Relaxed structures: C2/m CuAl(001) on Fm-3m ThSe(100)

3 cells of CuAl(001) on 4 of ThSe(100), with [130] along [011]; the film is strained by −0.7% and −2.7% in the plane and +1.3% along its normal. The learned potential PET-MAD placed the film on the substrate, for up to three pairs of terminations. DFT then relaxed up to 6 Å on each side of the interface, with the rest of the substrate held and the rest of the film rigid, and the same atoms of each slab alone.

The interface (45 Al, 45 Cu, 16 Se and 16 Th atoms), relaxed in r2SCAN+rVV10:
122
Lattice="8.3811 0 0 0 8.3811 0 0 0 40.32" pbc="T T F"
Se 0.02 4.12 6.591
Se 4.21 4.12 6.591
Se 0.02 8.31 6.591
Se 4.21 8.31 6.591
Th 2.115 2.022 7.198
Th 6.306 2.022 7.198
Th 2.115 6.213 7.198
Th 6.306 6.213 7.198
Th 0.011 4.158 9.686
Th 4.202 4.158 9.686
Th 0.011 8.348 9.686
Th 4.202 8.348 9.686
Se 2.107 2.063 10.052
Se 6.298 2.063 10.052
Se 2.107 6.253 10.052
Se 6.298 6.253 10.052
Se 8.33 0.002 12.681
Se 0.067 4.173 12.759
Se 4.133 4.195 12.754
Se 4.242 8.366 12.809
Th 6.336 6.216 12.942
Th 2.07 2.025 12.987
Th 6.303 2.144 13.017
Th 2.056 6.346 12.994
Th 0.049 0.073 15.737
Th 4.351 4.22 15.815
Se 6.133 6.602 15.782
Se 2.114 2.239 15.925
Th 8.18 4.263 15.896
Se 2.064 6.229 15.938
Se 6.19 1.963 15.969
Th 3.89 0.002 17.07
Cu 6.336 5.712 18.052
Cu 1.01 2.636 18.216
Cu 3.601 2.922 18.319
Cu 3.756 5.535 18.342
Cu 6.672 0.009 18.359
Cu 0.848 0.126 18.443
Al 7.924 4.184 19.324
Al 5.168 1.42 19.597
Al 5.204 4.172 19.597
Al 7.967 6.846 19.586
Al 2.358 6.965 19.607
Al 2.414 1.374 19.75
Al 2.297 4.202 19.937
Al 5.156 7.006 19.918
Al 7.94 1.45 19.99
Cu 6.464 2.916 21.213
Cu 0.836 5.651 21.237
Cu 3.68 0.086 21.295
Cu 3.905 2.66 21.331
Cu 6.69 5.43 21.269
Cu 1.091 8.23 21.288
Al 5.545 1.019 22.573
Cu 7.951 1.385 22.628
Al 1.997 1.746 22.615
Al 8.323 3.802 22.58
Cu 2.36 4.177 22.609
Al 4.789 4.554 22.604
Al 2.728 6.596 22.563
Cu 5.166 6.966 22.598
Al 7.582 7.327 22.582
Cu 3.608 0.145 23.881
Cu 6.402 2.939 23.881
Cu 0.815 5.732 23.881
Cu 3.864 2.666 23.974
Cu 6.658 5.46 23.974
Cu 1.071 8.253 23.974
Al 7.984 1.36 25.201
Al 2.397 4.154 25.201
Al 5.19 6.948 25.201
Al 5.182 1.357 25.442
Al 7.975 4.15 25.442
Al 2.388 6.944 25.442
Al 2.38 1.349 25.683
Al 5.174 4.142 25.683
Al 7.968 6.936 25.683
Cu 6.502 0.046 26.909
Cu 0.914 2.84 26.909
Cu 3.708 5.633 26.909
Cu 6.759 2.568 27.001
Cu 1.172 5.361 27.001
Cu 3.965 8.155 27.001
Al 0.004 0.948 28.264
Cu 2.417 1.328 28.284
Al 4.826 1.713 28.305
Al 2.798 3.741 28.264
Cu 5.211 4.122 28.284
Al 7.62 4.506 28.305
Al 5.592 6.535 28.264
Cu 8.004 6.915 28.284
Al 2.033 7.3 28.305
Cu 6.456 0.083 29.568
Cu 6.722 2.61 29.623
Cu 0.869 2.877 29.568
Cu 1.135 5.404 29.623
Cu 3.662 5.67 29.568
Cu 3.928 8.197 29.623
Al 2.446 1.295 30.838
Al 5.239 4.089 30.838
Al 8.033 6.883 30.838
Al 8.041 1.289 31.094
Al 2.454 4.083 31.094
Al 5.247 6.877 31.094
Al 5.237 1.3 31.346
Al 8.031 4.093 31.346
Al 2.443 6.887 31.346
Cu 3.753 2.786 32.616
Cu 6.547 5.58 32.616
Cu 0.959 8.374 32.616
Cu 1.258 2.488 32.686
Cu 4.052 5.281 32.686
Cu 6.846 8.075 32.686
Al 2.911 0.835 33.76
Al 5.705 3.629 33.76
Al 0.117 6.422 33.76
Cu 5.298 1.242 33.862
Al 7.697 1.636 33.881
Cu 8.092 4.035 33.862
Al 2.109 4.429 33.881
Cu 2.505 6.829 33.862
Al 4.903 7.223 33.881

The strained slab of C2/m CuAl(001) alone (45 Al and 45 Cu atoms), relaxed in r2SCAN+rVV10:
90
Lattice="8.3811 0 0 0 8.3811 0 0 0 28.8" pbc="T T F"
Cu 0.738 0.185 6.566
Cu 3.532 2.979 6.566
Cu 6.326 5.773 6.566
Cu 1.004 2.713 6.653
Cu 3.798 5.507 6.653
Cu 6.592 8.301 6.653
Al 5.098 1.413 7.768
Al 7.891 4.207 7.768
Al 2.304 7.001 7.768
Al 2.408 1.31 7.883
Al 5.201 4.103 7.883
Al 7.995 6.897 7.883
Al 7.851 1.454 8.207
Al 2.263 4.248 8.207
Al 5.057 7.041 8.207
Cu 3.61 0.108 9.543
Cu 6.404 2.902 9.543
Cu 0.816 5.696 9.543
Cu 3.842 2.668 9.564
Cu 6.636 5.462 9.564
Cu 1.048 8.256 9.564
Al 5.487 1.027 10.825
Al 8.28 3.821 10.825
Al 2.693 6.614 10.825
Cu 7.912 1.393 10.886
Al 1.953 1.762 10.863
Cu 2.325 4.186 10.886
Al 4.747 4.556 10.863
Cu 5.119 6.98 10.886
Al 7.54 7.349 10.863
Cu 3.571 0.155 12.152
Cu 3.828 2.676 12.245
Cu 6.365 2.948 12.152
Cu 6.621 5.469 12.245
Cu 0.778 5.742 12.152
Cu 1.034 8.263 12.245
Al 7.947 1.37 13.472
Al 2.36 4.164 13.472
Al 5.153 6.957 13.472
Al 5.145 1.366 13.713
Al 7.938 4.16 13.713
Al 2.351 6.954 13.713
Al 2.343 1.358 13.954
Al 5.137 4.152 13.954
Al 7.931 6.946 13.954
Cu 6.465 0.056 15.18
Cu 0.877 2.849 15.18
Cu 3.671 5.643 15.18
Cu 6.722 2.577 15.272
Cu 1.135 5.371 15.272
Cu 3.929 8.165 15.272
Al 8.348 0.957 16.535
Al 2.761 3.751 16.535
Al 5.555 6.545 16.535
Cu 2.38 1.338 16.555
Al 4.79 1.722 16.575
Cu 5.174 4.131 16.555
Al 7.583 4.516 16.575
Cu 7.967 6.925 16.555
Al 1.996 7.31 16.575
Cu 6.419 0.093 17.839
Cu 0.832 2.886 17.839
Cu 3.626 5.68 17.839
Cu 6.685 2.62 17.894
Cu 1.098 5.413 17.894
Cu 3.892 8.207 17.894
Al 2.409 1.305 19.109
Al 5.202 4.099 19.109
Al 7.996 6.892 19.109
Al 8.004 1.299 19.365
Al 2.417 4.093 19.365
Al 5.21 6.886 19.365
Al 5.2 1.309 19.617
Al 7.994 4.103 19.617
Al 2.406 6.897 19.617
Cu 0.922 0.002 20.886
Cu 3.716 2.796 20.886
Cu 6.51 5.59 20.886
Cu 1.221 2.497 20.957
Cu 4.015 5.291 20.957
Cu 6.809 8.085 20.957
Al 2.874 0.845 22.031
Al 5.668 3.638 22.031
Al 0.08 6.432 22.031
Cu 5.261 1.252 22.133
Cu 8.055 4.045 22.133
Cu 2.468 6.839 22.133
Al 7.66 1.645 22.152
Al 2.072 4.439 22.152
Al 4.866 7.233 22.152

The interface (45 Al, 45 Cu, 16 Se and 16 Th atoms), relaxed in r2SCAN+rVV10:
122
Lattice="8.3811 0 0 0 8.3811 0 0 0 40.32" pbc="T T F"
Se 0.02 4.12 6.573
Se 4.21 4.12 6.573
Se 0.02 8.31 6.573
Se 4.21 8.31 6.573
Th 2.115 2.022 7.18
Th 6.306 2.022 7.18
Th 2.115 6.213 7.18
Th 6.306 6.213 7.18
Th 0.011 4.158 9.668
Th 4.202 4.158 9.668
Th 0.011 8.348 9.668
Th 4.202 8.348 9.668
Se 2.107 2.063 10.034
Se 6.298 2.063 10.034
Se 2.107 6.253 10.034
Se 6.298 6.253 10.034
Se 8.354 4.154 12.747
Se 4.167 8.341 12.754
Th 6.218 2.104 12.896
Se 4.182 4.187 12.854
Th 2.089 6.215 12.911
Th 6.261 6.244 12.946
Se 8.369 8.371 12.859
Th 2.117 2.111 12.995
Se 6.366 2.011 15.764
Se 1.999 6.384 15.798
Th 4.138 0.054 15.872
Th 0.009 4.178 15.858
Se 6.248 6.283 15.896
Se 1.944 1.982 15.952
Th 4.104 4.111 16.004
Th 8.27 8.283 17.038
Cu 5.544 2.325 18.174
Cu 2.37 5.514 18.182
Cu 7.992 2.724 18.458
Cu 8.351 5.199 18.53
Cu 2.758 7.945 18.51
Cu 5.237 8.293 18.479
Cu 3.989 3.935 19.41
Al 3.618 1.544 19.533
Al 1.595 3.559 19.507
Al 6.372 4.304 19.534
Al 4.366 6.319 19.526
Al 7.092 0.84 19.737
Cu 1.165 1.14 19.695
Cu 6.79 6.763 19.709
Al 0.845 7.088 19.768
Cu 2.452 5.467 20.907
Cu 5.474 2.447 20.998
Cu 8.055 2.71 21.031
Cu 5.217 8.25 21.028
Cu 8.249 5.219 21.078
Cu 2.708 8.057 21.081
Al 3.999 3.927 22.166
Al 1.211 1.116 22.278
Al 6.811 6.712 22.285
Al 6.79 1.133 22.523
Al 1.237 3.92 22.504
Al 4.004 6.683 22.503
Al 1.216 6.715 22.749
Al 3.991 1.142 22.76
Al 6.776 3.93 22.755
Cu 2.528 2.608 23.995
Cu 5.322 5.402 23.995
Cu 8.116 8.196 23.995
Cu 8.373 2.337 24.086
Cu 2.786 5.13 24.086
Cu 5.579 7.924 24.086
Al 1.618 0.717 25.35
Al 4.412 3.51 25.35
Al 7.206 6.304 25.35
Cu 4.031 1.097 25.37
Al 6.44 1.482 25.39
Cu 6.825 3.891 25.37
Al 0.853 4.275 25.39
Cu 1.237 6.684 25.37
Al 3.647 7.069 25.39
Cu 8.325 2.382 26.745
Cu 2.481 2.655 26.651
Cu 2.737 5.176 26.745
Cu 5.275 5.448 26.651
Cu 5.531 7.97 26.745
Cu 8.069 8.242 26.651
Al 4.063 1.077 27.972
Al 6.857 3.87 27.972
Al 1.27 6.664 27.972
Al 1.261 1.073 28.212
Al 4.055 3.866 28.212
Al 6.848 6.66 28.212
Al 6.841 1.065 28.453
Al 1.253 3.858 28.453
Al 4.047 6.652 28.453
Cu 2.842 2.287 29.729
Cu 5.374 2.551 29.675
Cu 5.636 5.08 29.729
Cu 8.168 5.345 29.675
Cu 0.049 7.874 29.729
Cu 2.581 8.139 29.675
Al 4.471 0.659 31.037
Cu 6.89 1.032 30.993
Al 7.264 3.453 31.037
Cu 1.303 3.825 30.993
Al 1.677 6.246 31.037
Cu 4.097 6.619 30.993
Al 0.925 1.411 31.069
Al 3.719 4.205 31.069
Al 6.513 6.998 31.069
Cu 5.351 2.572 32.342
Cu 8.145 5.365 32.342
Cu 2.557 8.159 32.342
Cu 2.825 2.305 32.39
Cu 5.618 5.099 32.39
Cu 0.031 7.893 32.39
Al 6.873 1.044 33.563
Al 1.286 3.837 33.563
Al 4.08 6.631 33.563
Al 4.15 0.975 34.019
Al 1.248 1.089 34.022
Al 6.944 3.769 34.019
Al 4.041 3.882 34.022
Al 1.356 6.563 34.019
Al 6.835 6.676 34.022

The strained slab of C2/m CuAl(001) alone (45 Al and 45 Cu atoms), relaxed in r2SCAN+rVV10:
90
Lattice="8.3811 0 0 0 8.3811 0 0 0 28.8" pbc="T T F"
Cu 5.496 2.313 6.61
Cu 7.882 2.721 6.583
Cu 8.29 5.107 6.61
Cu 2.295 5.515 6.583
Cu 2.702 7.901 6.61
Cu 5.088 8.309 6.583
Al 7.094 0.715 7.697
Al 3.509 1.506 7.733
Al 1.507 3.509 7.697
Al 6.303 4.3 7.733
Al 4.3 6.303 7.697
Al 0.716 7.094 7.733
Cu 1.103 1.119 7.874
Cu 3.897 3.912 7.874
Cu 6.691 6.706 7.874
Cu 7.961 2.641 9.148
Cu 2.374 5.435 9.148
Cu 5.168 8.229 9.148
Cu 5.406 2.404 9.202
Cu 8.2 5.197 9.202
Cu 2.612 7.991 9.202
Al 1.152 1.072 10.42
Al 3.945 3.866 10.42
Al 6.739 6.66 10.42
Al 6.745 1.063 10.626
Al 1.157 3.857 10.626
Al 3.951 6.651 10.626
Al 3.924 1.092 10.885
Al 6.718 3.886 10.885
Al 1.13 6.679 10.885
Cu 2.46 2.564 12.131
Cu 5.253 5.358 12.131
Cu 8.047 8.152 12.131
Cu 8.305 2.293 12.223
Cu 2.717 5.086 12.223
Cu 5.511 7.88 12.223
Al 1.55 0.672 13.486
Cu 3.962 1.053 13.506
Al 6.372 1.438 13.526
Al 4.343 3.466 13.486
Cu 6.756 3.847 13.506
Al 0.784 4.231 13.526
Al 7.137 6.26 13.486
Cu 1.169 6.64 13.506
Al 3.578 7.025 13.526
Cu 2.413 2.611 14.788
Cu 5.207 5.404 14.788
Cu 8 8.198 14.788
Cu 8.256 2.338 14.881
Cu 2.669 5.132 14.881
Cu 5.463 7.925 14.881
Al 3.995 1.032 16.108
Al 6.789 3.826 16.108
Al 1.201 6.62 16.108
Al 1.192 1.029 16.349
Al 3.986 3.822 16.349
Al 6.78 6.616 16.349
Al 6.772 1.021 16.59
Al 1.185 3.814 16.59
Al 3.978 6.608 16.59
Cu 5.306 2.507 17.812
Cu 8.1 5.301 17.812
Cu 2.512 8.095 17.812
Cu 2.774 2.243 17.866
Cu 5.568 5.036 17.866
Cu 8.361 7.83 17.866
Cu 6.822 0.988 19.129
Cu 1.234 3.781 19.129
Cu 4.028 6.575 19.129
Al 4.402 0.615 19.173
Al 0.857 1.367 19.205
Al 7.196 3.409 19.173
Al 3.651 4.161 19.205
Al 1.609 6.202 19.173
Al 6.444 6.955 19.205
Cu 2.756 2.261 20.527
Cu 5.282 2.528 20.478
Cu 5.55 5.055 20.527
Cu 8.076 5.322 20.478
Cu 8.343 7.849 20.527
Cu 2.489 8.115 20.478
Al 6.805 1 21.699
Al 1.218 3.793 21.699
Al 4.011 6.587 21.699
Al 4.081 0.931 22.155
Al 1.179 1.045 22.159
Al 6.875 3.725 22.155
Al 3.973 3.838 22.159
Al 1.288 6.519 22.155
Al 6.766 6.632 22.159

The interface (45 Al, 45 Cu, 16 Se and 16 Th atoms), relaxed in r2SCAN+rVV10:
122
Lattice="8.3811 0 0 0 8.3811 0 0 0 40.96" pbc="T T F"
Se 0.02 4.12 6.738
Se 4.21 4.12 6.738
Se 0.02 8.31 6.738
Se 4.21 8.31 6.738
Th 2.115 2.022 7.345
Th 6.306 2.022 7.345
Th 2.115 6.213 7.345
Th 6.306 6.213 7.345
Th 0.011 4.158 9.833
Th 4.202 4.158 9.833
Th 0.011 8.348 9.833
Th 4.202 8.348 9.833
Se 2.107 2.063 10.198
Se 6.298 2.063 10.198
Se 2.107 6.253 10.198
Se 6.298 6.253 10.198
Se 0.079 4.197 12.82
Se 4.265 0.005 12.931
Se 8.337 0.004 12.973
Se 4.146 4.194 13.004
Th 6.333 2.176 13.091
Th 6.325 6.214 13.133
Th 2.09 6.343 13.092
Th 2.085 2.048 13.157
Th 8.332 4.2 15.854
Se 6.295 2.007 15.986
Se 2.131 6.199 15.987
Th 4.107 0.009 16.131
Se 2.122 2.188 16.124
Se 6.277 6.397 16.063
Th 0.068 8.377 16.206
Th 4.326 4.199 16.285
Cu 7.067 2.864 18.624
Al 7.205 5.367 18.582
Cu 1.333 5.506 18.627
Al 1.167 3.028 18.656
Al 6.565 0.324 18.791
Al 4.54 2.331 18.777
Al 3.881 6.038 18.806
Al 1.87 8.06 18.751
Cu 4.212 0.003 18.991
Cu 5.457 4.321 19.864
Cu 8.272 7.122 19.852
Cu 0.132 1.264 19.96
Cu 2.937 4.072 19.956
Cu 2.663 1.544 20.147
Cu 5.744 6.854 20.162
Al 7.006 2.728 21.216
Al 1.479 5.577 21.221
Al 4.277 8.316 21.418
Al 7.093 5.497 21.495
Al 1.416 8.321 21.548
Al 4.261 2.796 21.556
Al 1.409 2.796 21.793
Al 4.265 5.534 21.789
Al 7.061 8.323 21.79
Cu 5.58 1.442 23.039
Cu 2.769 7.011 23.038
Cu 2.995 1.213 23.082
Cu 5.827 3.976 23.126
Cu 8.353 4.235 23.051
Cu 0.235 6.762 23.127
Al 1.094 0.322 24.433
Al 7.447 2.35 24.392
Cu 1.478 2.731 24.412
Al 3.888 3.115 24.433
Al 1.859 5.144 24.392
Cu 4.272 5.524 24.412
Al 6.681 5.909 24.433
Al 4.653 7.938 24.392
Cu 7.066 8.318 24.412
Cu 5.516 1.495 25.694
Cu 8.31 4.289 25.694
Cu 2.722 7.082 25.694
Cu 2.978 1.222 25.787
Cu 5.772 4.016 25.787
Cu 0.185 6.81 25.787
Al 1.511 2.71 27.014
Al 4.304 5.504 27.014
Al 7.098 8.298 27.014
Al 7.089 2.707 27.255
Al 1.502 5.5 27.255
Al 4.295 8.294 27.255
Al 4.288 2.699 27.496
Al 7.081 5.492 27.496
Al 1.494 8.286 27.496
Cu 0.028 1.396 28.722
Cu 2.822 4.19 28.722
Cu 5.616 6.983 28.722
Cu 5.873 1.124 28.814
Cu 0.286 3.918 28.814
Cu 3.079 6.711 28.814
Al 3.944 0.265 30.117
Al 1.921 2.291 30.065
Cu 4.328 2.675 30.076
Al 6.737 3.058 30.117
Al 4.715 5.085 30.065
Cu 7.121 5.468 30.076
Al 1.15 5.852 30.117
Al 7.508 7.878 30.065
Cu 1.534 8.262 30.076
Cu 5.849 1.154 31.387
Cu 0.005 1.411 31.362
Cu 0.262 3.947 31.387
Cu 2.799 4.204 31.362
Cu 3.055 6.741 31.387
Cu 5.593 6.998 31.362
Al 4.388 2.61 32.688
Al 7.181 5.404 32.688
Al 1.594 8.197 32.688
Al 1.472 2.735 33.014
Al 4.266 5.528 33.014
Al 7.06 8.322 33.014
Al 7.139 2.654 33.129
Al 1.551 5.448 33.129
Al 4.345 8.242 33.129
Cu 0.324 1.089 34.324
Cu 2.869 1.337 34.252
Cu 3.117 3.883 34.324
Cu 5.662 4.13 34.252
Cu 5.911 6.677 34.324
Cu 0.075 6.924 34.252

The strained slab of C2/m CuAl(001) alone (45 Al and 45 Cu atoms), relaxed in r2SCAN+rVV10:
90
Lattice="8.3811 0 0 0 8.3811 0 0 0 28.8" pbc="T T F"
Cu 4.249 0.01 6.619
Al 4.643 2.409 6.583
Cu 7.043 2.804 6.619
Al 7.437 5.203 6.583
Cu 1.455 5.597 6.619
Al 1.849 7.997 6.583
Al 6.635 0.417 6.721
Al 1.048 3.211 6.721
Al 3.841 6.005 6.721
Cu 2.712 1.546 7.762
Cu 5.506 4.34 7.762
Cu 8.3 7.134 7.762
Cu 0.202 1.263 7.851
Cu 2.996 4.056 7.851
Cu 5.79 6.85 7.851
Al 7.104 2.741 9.124
Al 1.517 5.535 9.125
Al 4.311 8.329 9.124
Al 4.31 2.743 9.369
Al 7.104 5.536 9.369
Al 1.516 8.33 9.369
Al 1.52 2.738 9.647
Al 4.314 5.532 9.647
Al 7.108 8.325 9.647
Cu 3.086 1.173 10.94
Cu 5.627 1.426 10.878
Cu 5.879 3.967 10.941
Cu 0.039 4.219 10.878
Cu 0.292 6.761 10.941
Cu 2.833 7.013 10.878
Al 7.508 2.338 12.227
Cu 1.54 2.718 12.247
Al 1.921 5.131 12.227
Cu 4.334 5.512 12.247
Al 4.715 7.925 12.227
Cu 7.128 8.306 12.247
Al 1.156 0.309 12.267
Al 3.95 3.103 12.267
Al 6.743 5.896 12.267
Cu 5.578 1.482 13.528
Cu 8.372 4.276 13.528
Cu 2.784 7.07 13.528
Cu 3.04 1.21 13.622
Cu 5.834 4.003 13.622
Cu 0.247 6.797 13.622
Al 1.573 2.698 14.849
Al 4.366 5.491 14.849
Al 7.16 8.285 14.849
Al 7.151 2.694 15.089
Al 1.564 5.488 15.089
Al 4.357 8.281 15.089
Al 4.35 2.686 15.33
Al 7.143 5.479 15.33
Al 1.556 8.273 15.33
Cu 5.935 1.111 16.648
Cu 0.09 1.383 16.556
Cu 0.348 3.905 16.648
Cu 2.884 4.177 16.556
Cu 3.141 6.699 16.648
Cu 5.678 6.971 16.556
Al 1.983 2.278 17.899
Cu 4.39 2.662 17.91
Al 4.777 5.072 17.899
Cu 7.183 5.456 17.91
Al 7.57 7.866 17.899
Cu 1.596 8.249 17.91
Al 4.006 0.252 17.951
Al 6.8 3.046 17.951
Al 1.212 5.839 17.951
Cu 5.911 1.141 19.222
Cu 0.067 1.398 19.196
Cu 0.324 3.935 19.222
Cu 2.861 4.192 19.196
Cu 3.117 6.728 19.222
Cu 5.655 6.985 19.196
Al 4.45 2.597 20.522
Al 7.244 5.391 20.522
Al 1.656 8.184 20.522
Al 1.534 2.722 20.848
Al 4.328 5.516 20.848
Al 7.122 8.309 20.848
Al 7.201 2.642 20.963
Al 1.613 5.435 20.963
Al 4.407 8.229 20.963
Cu 2.931 1.324 22.087
Cu 5.724 4.118 22.087
Cu 0.137 6.911 22.087
Cu 0.386 1.077 22.159
Cu 3.179 3.87 22.159
Cu 5.973 6.664 22.159
